Relaxed point defects in K2Sn2O3 (Pmmn)

Each is one defect in a periodic cell, named by the atoms that it adds and removes. Nearby atoms may have rearranged, and its site needn't be the most stable one. Unless it was free, the lattice is the bulk crystal's, which may come from another functional.

One O vacancy (K16O23Sn16, charge +2), relaxed in r2SCAN+rVV10:
55
Lattice="0 0 11.5288 -5.9303 -8.3499 5.7644 5.9303 -8.3499 5.7644" pbc="T T T"
Sn -1.482 -4.118 4.339
K -4.393 -6.223 4.436
K 1.408 -6.169 4.449
K 1.469 -2.128 4.471
O 3.058 -8.315 5.766
O -2.952 -4.203 5.777
O 0.012 -4.166 5.761
O 0.001 0 5.767
K -1.442 -2.136 7.016
K -1.356 -6.17 7.09
Sn 1.494 -8.286 7.174
Sn 1.501 -4.22 7.185
O -4.471 -6.311 7.42
O 1.493 -6.266 7.426
Sn -4.059 -8.258 7.487
O -1.469 -10.46 9.846
O 4.444 -10.438 9.85
O -1.448 -2.037 9.873
Sn -1.477 -12.496 10.124
Sn -1.507 -8.449 10.127
Sn 4.451 -8.408 10.113
Sn -1.493 -4.118 10.117
K 1.488 -10.44 10.188
K 1.486 -6.247 10.207
K 1.506 -2.127 10.155
O 0.012 -12.578 11.541
O -2.951 -12.528 11.54
O -2.979 -8.352 11.514
O 0 -8.35 11.531
O 2.98 -8.348 11.543
O 2.955 -4.171 11.52
O -0.008 -4.124 11.516
K -1.502 -14.574 12.902
Sn 1.496 -12.579 12.94
K -1.483 -10.453 12.851
Sn -4.446 -8.291 12.946
Sn 1.51 -8.25 12.931
K -1.485 -6.259 12.871
Sn 1.48 -4.203 12.934
O -4.438 -6.26 13.206
O 1.473 -6.24 13.212
O -1.49 -10.431 15.632
Sn 4.061 -8.444 15.576
Sn -1.498 -12.477 15.875
Sn -1.491 -8.41 15.88
K 1.447 -14.565 16.041
K 1.36 -10.53 15.97
O -0.007 -12.533 17.296
O 2.956 -12.494 17.281
O -3.051 -8.382 17.296
O 0.003 -8.349 17.29
K -1.465 -14.57 18.585
K -1.407 -10.529 18.609
K 4.398 -10.471 18.617
Sn 1.486 -12.58 18.719

One Sn vacancy (K16O24Sn15, charge -2), loosely relaxed in r2SCAN+rVV10:
55
Lattice="0 0 11.5288 -5.9303 -8.3499 5.7644 5.9303 -8.3499 5.7644" pbc="T T T"
O -1.41 -2.074 4.045
Sn -1.476 -4.122 4.343
K 1.479 -6.284 4.486
K -4.435 -6.48 4.847
O 0.023 -4.155 5.751
O 2.951 -4.156 5.756
K -1.794 -6.411 7.08
K -1.467 -2.106 7.069
Sn 1.49 -8.296 7.199
Sn 1.487 -4.246 7.195
O 1.482 -6.263 7.465
O -1.539 -10.43 9.814
Sn -1.485 -12.477 10.113
Sn -1.489 -8.4 10.108
Sn 4.449 -8.399 10.119
Sn -1.492 -4.163 10.12
K -4.446 -10.427 10.193
K 1.483 -10.437 10.171
K -4.446 -6.276 10.206
K 1.482 -6.234 10.22
O -0.008 -12.439 11.497
O 2.984 -12.446 11.493
O -5.923 -8.351 11.541
O 2.963 -8.361 11.526
O -2.975 -8.346 11.525
O 0.002 -8.33 11.508
O -2.959 -4.226 11.568
O -0.005 -4.13 11.553
K -1.156 -14.767 12.841
K -1.488 -10.45 12.833
K -1.391 -1.977 12.759
K -1.474 -6.261 12.884
Sn 1.49 -4.203 12.949
Sn 1.49 -12.386 12.959
Sn -4.437 -8.308 12.977
Sn 1.477 -8.288 12.965
O 1.468 -6.232 13.173
O -4.443 -6.288 13.278
O 1.491 -14.294 13.41
O -1.336 -10.523 15.534
O 4.299 -10.523 15.537
Sn -1.382 -8.443 15.793
Sn 4.321 -8.439 15.768
Sn -1.47 -12.515 15.88
K 1.481 -10.466 15.981
K -4.449 -10.25 16.124
O -2.821 -8.416 17.113
O 5.787 -8.392 17.057
O 0.001 -12.576 17.33
O -2.955 -12.506 17.311
O 0.054 -8.385 17.299
O 2.925 -8.377 17.304
K -1.555 -10.348 18.537
K -1.48 -14.613 18.647
Sn 1.488 -12.607 18.749

One interstitial O atom (K16O25Sn16, charge -2), relaxed in r2SCAN+rVV10:
57
Lattice="0 0 11.5288 -5.9303 -8.3499 5.7644 5.9303 -8.3499 5.7644" pbc="T T T"
O -1.437 -2.092 4.073
Sn -1.497 -4.13 4.342
K -4.441 -6.253 4.445
K 1.474 -6.273 4.451
O 2.927 -4.168 5.719
O -2.946 -8.357 5.772
O -0.036 -4.19 5.8
K -1.548 -2.191 7.131
Sn -4.447 -8.26 7.173
Sn 1.51 -8.306 7.151
K -1.579 -6.145 7.185
Sn 1.487 -4.239 7.175
O 1.527 -6.278 7.431
O -2.939 -4.175 8.625
O -1.498 -10.411 9.802
O -1.349 -2.107 9.898
Sn -1.584 -12.485 9.958
Sn -1.471 -8.381 10.084
Sn 4.448 -8.414 10.108
K -4.345 -6.16 10.129
Sn -1.421 -4.191 10.069
K 1.419 -10.501 10.185
K -4.449 -10.425 10.2
K 1.469 -2.144 10.235
K 1.468 -6.191 10.265
O -0.058 -12.692 11.219
O 2.888 -12.509 11.422
O 0.018 -8.356 11.512
O 2.98 -8.37 11.528
O -5.909 -8.34 11.506
O -2.944 -8.333 11.507
O -2.868 -4.193 11.594
O 0.079 -4.009 11.824
K -1.434 -14.561 12.792
K -1.437 -10.522 12.76
K -1.389 -6.202 12.835
K -1.464 -2.1 12.817
Sn -4.418 -8.289 12.921
Sn 1.5 -8.323 12.945
Sn 1.457 -12.51 12.961
O 1.389 -14.596 13.13
Sn 1.612 -4.218 13.078
O 1.526 -6.293 13.224
O -1.5 -10.429 15.593
K 1.616 -10.564 15.841
Sn -1.463 -12.467 15.855
Sn -1.48 -8.399 15.871
Sn 4.479 -8.444 15.852
O 0.056 -12.514 17.239
O 2.97 -8.348 17.244
O -2.911 -12.536 17.303
O 0.012 -8.353 17.279
O -5.919 -8.35 17.282
K -1.451 -14.632 18.592
K -1.448 -10.432 18.573
Sn 1.528 -12.573 18.686
O 1.48 -14.611 18.959

One interstitial K atom (K17O24Sn16, charge +1), relaxed in r2SCAN+rVV10:
57
Lattice="0 0 11.5288 -5.9303 -8.3499 5.7644 5.9303 -8.3499 5.7644" pbc="T T T"
Sn -1.408 -4.154 4.222
K 1.504 -6.337 4.44
K 1.444 -2.091 4.399
O -3.038 -4.485 5.394
O 2.898 -4.314 5.701
O 3.023 -8.356 5.798
O -0.103 -4.279 5.799
O -2.909 -8.431 5.853
K -1.412 -2.082 7.029
K -1.418 -6.412 7.132
Sn 1.409 -4.353 7.15
Sn -4.435 -8.415 7.203
Sn 1.531 -8.37 7.206
O -4.453 -6.39 7.416
O 1.407 -6.353 7.452
O 4.418 -10.445 9.948
O -1.546 -10.445 10.017
Sn 4.472 -8.385 9.994
Sn -1.455 -4.131 10.105
K 1.47 -2.101 10.146
K 1.547 -10.461 10.212
K 1.472 -6.142 10.186
Sn -1.361 -12.477 10.27
Sn -1.355 -8.419 10.279
O 2.891 -8.148 11.258
O -3.039 -8.217 11.447
O 5.841 -8.252 11.512
O 0.05 -4.135 11.495
O 0.055 -0.11 11.517
O -2.913 -4.178 11.554
O -0.027 -12.373 11.871
O -0.047 -8.55 11.904
K -2.36 -10.43 12.701
Sn 1.785 -12.784 12.843
K -1.431 -14.636 12.887
Sn -4.53 -8.183 12.888
Sn 1.737 -8.136 12.913
K -1.451 -6.259 12.882
K -1.446 -2.106 12.859
Sn 1.474 -4.141 12.962
O 1.498 -6.163 13.192
K 0.101 -10.497 13.74
O -1.662 -10.442 15.546
O 4.436 -10.444 15.578
K 1.489 -14.548 15.942
Sn -1.51 -12.467 15.935
Sn -1.493 -8.424 15.937
Sn 4.485 -8.412 15.886
K -4.481 -6.445 15.915
K 1.729 -10.434 16.147
O 0.059 -12.405 17.25
O 0.058 -8.502 17.285
O -2.91 -12.467 17.393
K -1.439 -14.501 18.664
Sn 1.513 -12.519 18.716
K -1.449 -10.455 18.72
O 1.406 -14.537 18.963

One interstitial Sn atom (K16O24Sn17, charge +4), loosely relaxed in r2SCAN+rVV10:
57
Lattice="0 0 11.5288 -5.9303 -8.3499 5.7644 5.9303 -8.3499 5.7644" pbc="T T T"
Sn -1.532 -4.138 4.281
K 1.481 -6.238 4.433
K 1.408 -2.094 4.366
O -0.13 -4.32 5.731
O 2.857 -4.286 5.728
O 3.021 -8.285 5.79
Sn -4.433 -8.469 6.996
K -1.447 -2.108 7.015
K 4.421 -6.326 7.147
Sn 1.321 -4.348 7.145
Sn 1.516 -8.335 7.182
K -1.418 -6.478 7.157
O 1.379 -6.337 7.448
O -4.359 -6.449 7.474
O 4.429 -10.447 9.917
O -1.591 -10.434 10.037
Sn 4.435 -8.394 10.042
K 1.379 -2.09 9.98
K 1.559 -10.435 10.112
K 1.533 -6.15 10.125
Sn -1.514 -4.107 10.057
K -4.407 -6.281 10.25
Sn -1.366 -12.42 10.425
Sn -1.35 -8.461 10.444
O 2.801 -8.308 11.321
O 2.816 -12.586 11.404
O 0.058 -4.144 11.368
O -3.063 -8.271 11.506
O 5.79 -8.23 11.549
O -2.887 -4.219 11.565
O -0.145 -12.028 12.236
O -0.094 -8.862 12.229
K -2.496 -10.459 12.842
Sn 1.529 -4.051 12.766
K -1.469 -2.085 12.831
Sn -4.584 -8.181 12.928
K -1.443 -6.193 12.897
Sn 1.731 -12.835 13.03
Sn 1.863 -8.044 13.041
O 1.499 -6.097 13.134
Sn 0.396 -10.423 13.51
O -0.986 -10.442 15.059
O 4.356 -10.417 15.553
Sn -1.336 -12.517 15.837
Sn -1.384 -8.383 15.831
Sn 4.39 -8.396 15.817
K -4.382 -6.374 15.868
K 1.704 -10.44 16.311
O -2.897 -12.307 17.125
O -5.893 -8.36 17.13
O -2.907 -8.598 17.169
O 0.046 -12.4 17.312
O 0.027 -8.456 17.272
K -1.378 -14.367 18.686
Sn 1.554 -12.532 18.734
K -1.403 -10.448 18.738
O 1.413 -14.539 18.974

One interstitial Sn atom (K16O24Sn17, charge +2), relaxed in r2SCAN+rVV10:
57
Lattice="0 0 11.5288 -5.9303 -8.3499 5.7644 5.9303 -8.3499 5.7644" pbc="T T T"
O 0.08 -0.225 0.209
K 1.495 -6.263 4.544
Sn -1.347 -4.132 4.454
Sn -4.498 -7.143 5.144
O -0.028 -8.443 5.835
O -2.903 -4.332 5.842
O -3.102 -8.56 5.941
O 0.049 -4.128 5.9
O 0.007 -0.055 5.858
Sn 1.474 -8.361 7.244
O -4.475 -6.536 7.226
K -1.388 -6.323 7.156
K 4.374 -6.33 7.153
Sn 1.513 -4.273 7.331
O 1.48 -6.317 7.446
Sn -4.443 -8.673 7.597
K 1.561 -12.902 9.476
O -1.471 -2.103 9.831
O 4.335 -10.457 9.965
O -1.441 -10.425 9.968
Sn -1.346 -4.157 9.974
K -4.408 -6.452 10.121
Sn -1.544 -12.465 10.22
Sn -1.547 -8.387 10.218
Sn 4.486 -8.417 10.181
K 1.475 -6.251 10.24
K 1.455 -2.19 10.152
K 1.458 -10.133 10.338
K -4.414 -10.479 10.485
O -2.939 -4.369 11.186
O -0.007 -4.175 11.54
O 0.036 -12.564 11.588
O -0.008 -8.234 11.579
O 2.969 -8.231 11.56
O -2.941 -12.535 11.671
O -2.964 -8.382 11.685
K -1.463 -10.41 12.883
K 4.45 -10.427 12.871
K -1.518 -6.191 12.904
K -1.597 -2.249 12.866
Sn 1.524 -12.709 12.984
Sn 1.495 -8.174 12.989
Sn 1.48 -4.16 12.953
Sn -4.472 -8.135 13.06
O 1.501 -6.17 13.319
O -1.503 -10.428 15.612
Sn -1.709 -12.479 15.694
K 1.457 -10.396 15.747
Sn 4.411 -8.476 15.954
Sn -1.497 -8.447 15.963
O -0.003 -12.826 16.696
O 2.943 -8.465 17.342
O -2.907 -12.498 17.368
Sn 1.374 -12.497 18.109
K -1.476 -14.559 18.641
K -1.427 -10.533 18.663
O 1.433 -14.429 18.827

One interstitial Sn atom (K16O24Sn17, charge +3, atomic moments summing to 0.8 μB), loosely relaxed in r2SCAN+rVV10:
57
Lattice="0 0 11.5288 -5.9303 -8.3499 5.7644 5.9303 -8.3499 5.7644" pbc="T T T"
O -1.486 -2.09 4.166
Sn -1.518 -4.14 4.265
K 1.482 -6.253 4.43
K 1.412 -2.096 4.36
O 2.851 -4.292 5.71
O 3.034 -8.281 5.776
O -0.156 -4.336 5.765
Sn -4.413 -8.468 7.049
K -1.445 -2.097 7.017
K 4.477 -6.33 7.142
Sn 1.328 -4.366 7.144
Sn 1.546 -8.348 7.184
K -1.404 -6.499 7.168
O -4.438 -6.43 7.358
O 1.385 -6.35 7.456
O -1.568 -10.446 10.041
Sn 4.42 -8.384 10.034
K 1.424 -2.085 9.995
K 1.55 -10.446 10.138
K 1.522 -6.123 10.146
Sn -1.474 -4.107 10.06
K -4.428 -6.267 10.208
Sn -1.34 -12.43 10.441
Sn -1.337 -8.468 10.446
O 2.787 -12.603 11.315
O 2.775 -8.29 11.289
O 0.061 -4.085 11.417
O -3.083 -8.264 11.464
O -2.886 -4.23 11.539
O 5.767 -8.198 11.553
O -0.137 -12.043 12.238
O -0.117 -8.844 12.238
K -2.514 -10.45 12.796
Sn 1.532 -4.057 12.817
K -1.457 -2.086 12.83
Sn -4.588 -8.172 12.911
K -1.436 -6.196 12.894
Sn 1.804 -12.82 13.033
Sn 1.859 -8.054 13.043
O 1.475 -6.102 13.078
Sn 0.345 -10.435 13.544
O -1.135 -10.432 15.099
O 4.38 -10.421 15.543
Sn -1.366 -12.498 15.849
Sn -1.387 -8.383 15.849
Sn 4.439 -8.391 15.823
K -4.401 -6.398 15.894
K 1.739 -10.436 16.299
O -2.898 -12.314 17.168
O -2.9 -8.576 17.19
O -5.875 -8.413 17.173
O 0.049 -12.391 17.3
O 0.038 -8.477 17.291
K -1.383 -14.368 18.69
Sn 1.56 -12.53 18.717
K -1.402 -10.448 18.738
O 1.419 -14.535 18.971

One interstitial Sn atom (K16O24Sn17, charge +1, atomic moments summing to 0.5 μB), loosely relaxed in r2SCAN+rVV10:
57
Lattice="0 0 11.5288 -5.9303 -8.3499 5.7644 5.9303 -8.3499 5.7644" pbc="T T T"
K 1.499 -6.265 4.545
Sn -1.369 -4.116 4.453
K 1.505 -2.121 4.71
Sn -4.407 -7.195 5.115
O -0.021 -8.413 5.833
O -2.919 -4.278 5.838
O -3.075 -8.572 5.941
O 0.037 -4.124 5.896
O -0.007 -0.049 5.861
K -1.419 -6.351 7.147
Sn 1.471 -8.354 7.247
O -4.457 -6.532 7.192
K 4.41 -6.351 7.155
Sn 1.501 -4.269 7.332
O 1.478 -6.309 7.455
Sn -4.511 -8.715 7.648
K 1.519 -12.923 9.484
O -1.472 -2.108 9.835
O -1.439 -10.42 9.971
O 4.327 -10.444 9.961
Sn -1.341 -4.159 9.968
K -4.413 -6.46 10.105
Sn -1.549 -12.452 10.231
Sn -1.541 -8.381 10.205
Sn 4.473 -8.392 10.167
K 1.485 -2.187 10.17
K 1.488 -6.279 10.262
K 1.477 -10.144 10.357
O -2.927 -4.379 11.192
O 0.004 -4.176 11.532
O 0.018 -12.513 11.607
O 2.963 -8.263 11.607
O -0.007 -8.245 11.574
O -2.953 -12.525 11.675
O -2.968 -8.379 11.672
O 0.097 -0.239 11.69
K -1.455 -10.397 12.886
K 4.427 -10.41 12.868
K -1.51 -6.197 12.901
Sn 1.516 -12.73 12.988
Sn 1.462 -8.19 13.029
Sn 1.478 -4.16 12.965
Sn -4.476 -8.136 13.05
O 1.497 -6.174 13.318
O -1.508 -10.443 15.606
Sn -1.708 -12.487 15.702
K 1.451 -10.389 15.756
Sn 4.426 -8.471 15.95
Sn -1.444 -8.435 15.889
O 0.013 -12.815 16.689
O -2.899 -12.513 17.386
O 2.963 -8.457 17.361
Sn 1.382 -12.496 18.112
K -1.494 -14.579 18.644
K 4.342 -10.583 18.632
K -1.456 -10.481 18.645
O 1.423 -14.431 18.819

O in place of one K atom (K15O25Sn16, charge +1), loosely relaxed in r2SCAN+rVV10:
56
Lattice="0 0 11.5288 -5.9303 -8.3499 5.7644 5.9303 -8.3499 5.7644" pbc="T T T"
Sn -1.449 -3.946 4.443
O -1.174 -1.858 4.372
K 1.402 -6.267 4.523
O -0.105 -8.336 5.813
O -0.002 -4.189 5.836
K 4.428 -6.282 7.03
Sn -4.528 -8.299 7.214
Sn 1.398 -8.316 7.204
Sn 1.469 -4.255 7.25
K -1.639 -6.26 7.257
K 4.31 -10.274 7.396
O 1.458 -6.297 7.456
O -1.526 -10.451 9.798
O -2.982 -5.54 9.99
K -4.346 -10.465 10.134
K 1.461 -10.47 10.148
Sn 4.537 -8.154 10.102
K 1.508 -14.549 10.152
Sn -1.531 -12.46 10.153
Sn -1.461 -8.415 10.156
K 1.459 -6.346 10.194
K 1.394 -2.121 10.179
Sn -1.867 -4.003 10.633
O 0.04 -12.453 11.434
O -0.117 -4.467 11.378
O 0.16 -8.434 11.487
O 2.882 -4.2 11.547
O -2.964 -12.506 11.623
O 2.981 -12.385 11.602
O -0.112 -0.25 11.566
O -2.806 -8.527 11.721
O 3.24 -8.145 11.688
Sn -4.523 -8.325 12.754
O 1.364 -14.636 12.853
K -1.379 -10.473 12.878
K 4.403 -10.421 12.89
Sn 1.359 -4.265 12.9
Sn 1.424 -12.621 12.958
Sn 1.599 -8.296 12.951
K -1.413 -6.423 13.05
O -4.177 -6.351 13.22
O 1.44 -6.262 13.275
O 4.274 -10.601 15.533
O -1.532 -10.484 15.646
Sn -1.688 -12.523 15.755
Sn 4.364 -8.499 15.915
Sn -1.593 -8.444 15.936
K 1.263 -10.423 16.023
O 0.369 -15.73 16.916
O -0.119 -12.672 17.098
Sn 1.471 -13.823 17.198
O -3.068 -8.484 17.317
O 2.88 -8.388 17.293
O 2.682 -12.191 17.805
K -1.479 -10.538 18.577
K -1.541 -14.46 18.781

O in place of one K atom (K15O25Sn16, charge -1), loosely relaxed in r2SCAN+rVV10:
56
Lattice="0 0 11.5288 -5.9303 -8.3499 5.7644 5.9303 -8.3499 5.7644" pbc="T T T"
O -0.051 -0.074 0.1
Sn -1.553 -4.097 4.329
K 1.444 -6.226 4.435
K 1.382 -2.037 4.397
O -0.042 -4.169 5.722
O -3.023 -8.313 5.764
O -0.056 -8.272 5.755
O 2.897 -8.335 5.753
K -1.562 -6.225 7.148
K 4.419 -6.229 7.098
Sn 1.441 -4.182 7.137
Sn -4.47 -8.203 7.231
Sn 1.431 -8.236 7.167
O 1.553 -6.203 7.366
O -1.584 -10.305 9.662
O -1.288 -6.767 9.703
O 4.396 -10.411 9.814
Sn -1.617 -4.152 10.018
Sn -1.531 -12.376 10.057
Sn 4.452 -8.375 10.146
K 1.413 -14.568 10.224
K 1.502 -10.407 10.153
K 1.372 -6.279 10.165
K 1.39 -2.1 10.208
Sn -1.531 -8.495 10.475
O -0.083 -4.226 11.432
O 2.909 -12.451 11.518
O -3.013 -12.43 11.458
O -0.063 -12.401 11.466
O 2.886 -8.309 11.483
O 2.893 -4.245 11.467
O -3.028 -8.609 11.744
O 5.813 -8.5 11.665
O -0.019 -8.657 11.762
K -1.572 -6.213 12.832
Sn 1.419 -12.525 12.943
K 4.386 -10.485 12.887
Sn 1.387 -4.243 12.854
O 1.327 -14.536 12.991
K -1.543 -10.564 13.013
Sn 1.555 -8.304 13.03
Sn -4.574 -8.29 13.05
O 1.357 -6.27 13.179
O 4.423 -10.365 15.648
O -1.542 -10.415 15.681
Sn -1.479 -12.475 15.896
Sn -1.553 -8.371 15.873
Sn 4.438 -8.372 15.92
K 1.461 -10.449 15.983
O 2.963 -12.463 17.325
O -0.114 -12.406 17.401
K -1.567 -10.392 18.538
K -1.491 -14.575 18.615
K 4.406 -10.465 18.562
Sn 1.459 -12.595 18.685
O 1.401 -14.615 19.011

O in place of one K atom (K15O25Sn16, charge -3), relaxed in r2SCAN+rVV10:
56
Lattice="0 0 11.5288 -5.9303 -8.3499 5.7644 5.9303 -8.3499 5.7644" pbc="T T T"
O -0.02 -0.03 0.05
O -1.469 -2.121 4.077
Sn -1.563 -4.155 4.369
K 1.437 -6.317 4.481
K 1.431 -2.111 4.489
O 2.879 -4.224 5.748
O -2.969 -8.409 5.825
O -0.078 -4.257 5.812
O -0.083 -0.183 5.911
Sn -4.47 -8.264 7.243
Sn 1.48 -8.346 7.185
K -1.654 -6.165 7.244
Sn 1.436 -4.277 7.201
O 1.485 -6.316 7.475
O -1.558 -10.444 9.822
Sn -1.631 -12.521 9.977
O -1.343 -2.145 9.956
Sn -1.52 -4.247 10.103
K 1.357 -10.524 10.213
Sn -1.596 -8.408 10.159
Sn 4.468 -8.442 10.161
K 1.446 -14.617 10.259
K 1.408 -6.222 10.295
K 1.432 -2.194 10.291
O -0.117 -12.698 11.251
O 2.823 -12.489 11.439
O -0.036 -8.362 11.531
O 2.911 -8.372 11.497
O 2.976 -4.253 11.55
O -2.903 -4.113 11.643
O -2.956 -8.54 11.67
O 0.052 -4.074 11.858
K -1.466 -10.589 12.802
K 4.474 -6.312 12.845
K -1.464 -2.128 12.848
K -1.438 -14.582 12.856
K 4.361 -10.555 12.924
Sn 1.462 -8.358 12.948
K -1.473 -6.233 12.855
Sn 1.426 -12.549 13.039
Sn -4.471 -8.326 13.007
O 1.41 -14.612 13.055
Sn 1.587 -4.263 13.105
O 1.498 -6.337 13.277
O 3.039 -12.414 14.327
O -1.552 -10.467 15.619
Sn -1.452 -12.515 15.902
K 1.575 -10.609 15.877
Sn 4.467 -8.484 15.894
Sn -1.523 -8.441 15.909
O -0.009 -8.389 17.303
O 2.947 -8.366 17.287
O -0.042 -12.416 17.369
K -1.502 -10.448 18.621
Sn 1.49 -12.62 18.709
O 1.427 -14.649 19.016

O in place of one K atom (K15O25Sn16, charge -2, atomic moments summing to 0.7 μB), loosely relaxed in r2SCAN+rVV10:
56
Lattice="0 0 11.5288 -5.9303 -8.3499 5.7644 5.9303 -8.3499 5.7644" pbc="T T T"
O -0.026 -0.036 0.053
O -1.469 -2.119 4.083
Sn -1.521 -4.154 4.346
K 1.442 -6.314 4.479
K 1.438 -2.107 4.474
O -2.977 -8.418 5.822
O -0.066 -4.248 5.81
O 2.892 -4.209 5.763
O -0.086 -0.183 5.916
Sn -4.471 -8.281 7.24
Sn 1.473 -8.349 7.189
K -1.625 -6.19 7.236
Sn 1.437 -4.278 7.206
O 1.481 -6.314 7.465
O -1.544 -10.446 9.836
O -1.353 -2.133 9.949
Sn -1.577 -12.497 10.062
K 1.441 -14.641 10.239
K 1.407 -10.48 10.188
Sn -1.591 -8.406 10.164
Sn 4.474 -8.437 10.168
Sn -1.542 -4.188 10.155
K 1.418 -6.264 10.253
K 1.45 -2.164 10.251
O -0.079 -12.654 11.405
O 2.846 -12.518 11.404
O -0.036 -8.359 11.533
O 2.911 -8.375 11.502
O 2.961 -4.274 11.52
O -2.957 -8.538 11.664
O -2.899 -4.085 11.683
O 0.016 -4.122 11.709
K -1.48 -10.54 12.845
K -1.462 -14.619 12.879
K 4.361 -10.55 12.921
Sn 1.459 -8.354 12.944
K -1.519 -6.267 12.868
K 4.471 -6.309 12.858
K -1.456 -2.11 12.868
O 1.403 -14.625 13.04
Sn 1.469 -12.603 12.958
Sn -4.474 -8.327 13.001
Sn 1.537 -4.279 13.018
O 1.493 -6.327 13.265
O 2.997 -12.437 14.353
O -1.538 -10.464 15.625
Sn -1.443 -12.511 15.902
K 1.538 -10.581 15.9
Sn 4.456 -8.469 15.903
Sn -1.521 -8.436 15.913
O -0.017 -8.388 17.312
O 2.938 -8.379 17.288
O -0.053 -12.424 17.382
K -1.514 -10.455 18.628
Sn 1.469 -12.621 18.729
O 1.444 -14.649 19.014

O in place of one Sn atom (K16O25Sn15, charge -2), loosely relaxed in r2SCAN+rVV10:
56
Lattice="0 0 11.5288 -5.9303 -8.3499 5.7644 5.9303 -8.3499 5.7644" pbc="T T T"
O -1.463 -2.122 4.036
Sn -1.443 -4.174 4.281
K 1.479 -6.317 4.444
K -4.438 -6.569 4.825
O -2.937 -4.273 5.66
O 0.035 -4.176 5.706
O 2.957 -4.172 5.725
O 0.006 -0.107 5.819
K -1.411 -2.158 7.049
K -1.891 -6.461 7.111
Sn 1.485 -8.31 7.15
Sn 1.489 -4.272 7.164
O 1.503 -6.284 7.433
O -4.478 -6.619 7.703
O -1.489 -10.479 9.794
K 1.486 -10.352 9.996
Sn -1.512 -12.526 10.055
Sn -1.484 -8.446 10.121
Sn 4.455 -8.443 10.139
Sn -1.505 -4.231 10.125
K -4.442 -10.436 10.154
K 1.486 -6.26 10.206
K -4.454 -6.413 10.361
O -0.003 -12.616 11.421
O 0.019 -8.402 11.503
O 2.956 -8.418 11.527
O -0.002 -4.129 11.541
O -2.957 -8.447 11.559
O -2.948 -4.286 11.6
Sn 1.492 -12.021 12.673
K -1.389 -2.003 12.735
K -1.124 -14.815 12.841
K -1.539 -10.5 12.816
K -1.454 -6.308 12.878
K 4.438 -6.309 12.879
Sn 1.487 -4.218 12.937
Sn -4.425 -8.384 13.013
Sn 1.48 -8.316 12.979
O 1.458 -6.244 13.131
O -4.445 -6.362 13.291
O 1.515 -13.566 13.971
O -1.27 -10.59 15.499
O 4.222 -10.598 15.492
Sn -1.374 -8.5 15.75
Sn 4.296 -8.503 15.715
Sn -1.446 -12.577 15.892
K 1.479 -10.567 15.961
K -4.446 -10.327 16.108
O 5.775 -8.475 16.99
O -2.815 -8.497 17.068
O -2.956 -12.518 17.302
O 0.052 -8.395 17.255
O 2.924 -8.412 17.268
O -0.007 -12.619 17.38
K -1.551 -10.381 18.511
Sn 1.498 -12.675 18.777

O in place of one Sn atom (K16O25Sn15, charge -4), loosely relaxed in r2SCAN+rVV10:
56
Lattice="0 0 11.5288 -5.9303 -8.3499 5.7644 5.9303 -8.3499 5.7644" pbc="T T T"
K -1.089 -1.741 1.264
Sn -1.437 -4.049 4.245
K 1.432 -6.23 4.447
K -4.297 -6.386 4.648
O -2.916 -4.192 5.61
O 2.959 -4.19 5.737
O 0.036 -4.071 5.695
O 3.092 -8.281 5.95
K -1.773 -6.329 7.093
Sn 1.485 -8.269 7.176
Sn 1.475 -4.228 7.156
O 1.258 -6.24 7.409
O -5.688 -8.509 8.736
O -1.52 -10.461 9.773
O 4.292 -10.396 9.821
Sn 4.607 -8.335 9.976
Sn -1.509 -12.513 10.063
K -4.449 -10.329 10.093
K 1.57 -10.303 10.109
Sn -1.505 -8.421 10.068
K -4.46 -6.46 10.137
Sn -1.455 -4.121 10.111
K 1.581 -6.367 10.238
O 0.016 -12.538 11.386
O -2.948 -8.382 11.531
O -0.028 -8.335 11.458
O -2.967 -4.322 11.487
O 0.006 -3.991 11.563
O 5.886 -8.395 11.698
O 2.874 -8.459 11.782
K -0.702 -14.985 12.849
Sn 1.53 -12.202 12.79
K -1.503 -10.468 12.781
K 4.447 -10.404 12.754
K 4.391 -6.366 12.773
K -1.461 -6.266 12.83
Sn 1.524 -4.194 12.925
Sn -4.411 -8.335 12.993
Sn 1.364 -8.318 13.058
O 1.367 -6.198 13.158
O -4.407 -6.296 13.28
O 1.672 -13.996 13.532
O -1.382 -10.502 15.505
O 4.181 -10.493 15.522
Sn 4.136 -8.392 15.675
Sn -1.468 -12.529 15.801
Sn -1.376 -8.414 15.758
K 1.453 -10.546 15.936
K -4.389 -10.209 16.105
O 0.193 -8.454 17.128
O -2.948 -12.545 17.237
O -2.747 -8.375 17.166
O -0.005 -12.606 17.267
K -1.526 -10.361 18.497
Sn 1.499 -12.631 18.678
O -0.07 -16.589 22.327

O in place of one Sn atom (K16O25Sn15, charge -1, atomic moments summing to 0.8 μB), loosely relaxed in r2SCAN+rVV10:
56
Lattice="0 0 11.5288 -5.9303 -8.3499 5.7644 5.9303 -8.3499 5.7644" pbc="T T T"
O -1.439 -2.112 4.013
Sn -1.445 -4.155 4.283
K 1.473 -6.303 4.459
K -4.435 -6.521 4.783
O -2.951 -4.21 5.656
O 0.027 -4.18 5.708
O 2.953 -4.179 5.725
O 0.003 -0.1 5.816
K -1.39 -2.167 7.042
K -1.833 -6.444 7.068
Sn 1.475 -8.307 7.164
Sn 1.484 -4.275 7.161
O 1.491 -6.286 7.431
O -4.438 -6.602 7.69
O -1.497 -10.464 9.796
K 1.491 -10.352 9.978
Sn -1.506 -12.51 10.068
Sn -1.483 -8.44 10.146
Sn 4.46 -8.44 10.137
Sn -1.52 -4.251 10.141
K -4.441 -10.439 10.156
K 1.487 -6.263 10.196
K -4.465 -6.411 10.37
O -0.011 -12.599 11.458
O 0.024 -8.422 11.528
O 2.957 -8.42 11.524
O -0.003 -4.149 11.535
O -2.963 -8.444 11.571
O -2.952 -4.287 11.616
Sn 1.491 -12.009 12.682
K -1.378 -2.002 12.741
K -1.138 -14.811 12.825
K -1.561 -10.512 12.824
K -1.466 -6.317 12.896
K 4.439 -6.307 12.892
Sn 1.479 -4.244 12.94
Sn -4.439 -8.383 13.012
Sn 1.496 -8.324 12.966
O 1.469 -6.273 13.169
O -4.453 -6.364 13.301
O 1.623 -13.58 13.965
O -1.272 -10.606 15.503
O 4.214 -10.621 15.476
Sn 4.233 -8.551 15.715
Sn -1.327 -8.528 15.735
Sn -1.455 -12.591 15.904
K 1.464 -10.597 15.992
K -4.446 -10.321 16.096
O 5.758 -8.424 16.918
O -2.812 -8.458 16.996
O -2.961 -12.523 17.314
O 0.048 -8.401 17.269
O 2.921 -8.424 17.289
O -0.012 -12.629 17.384
K -1.579 -10.365 18.51
Sn 1.485 -12.678 18.79
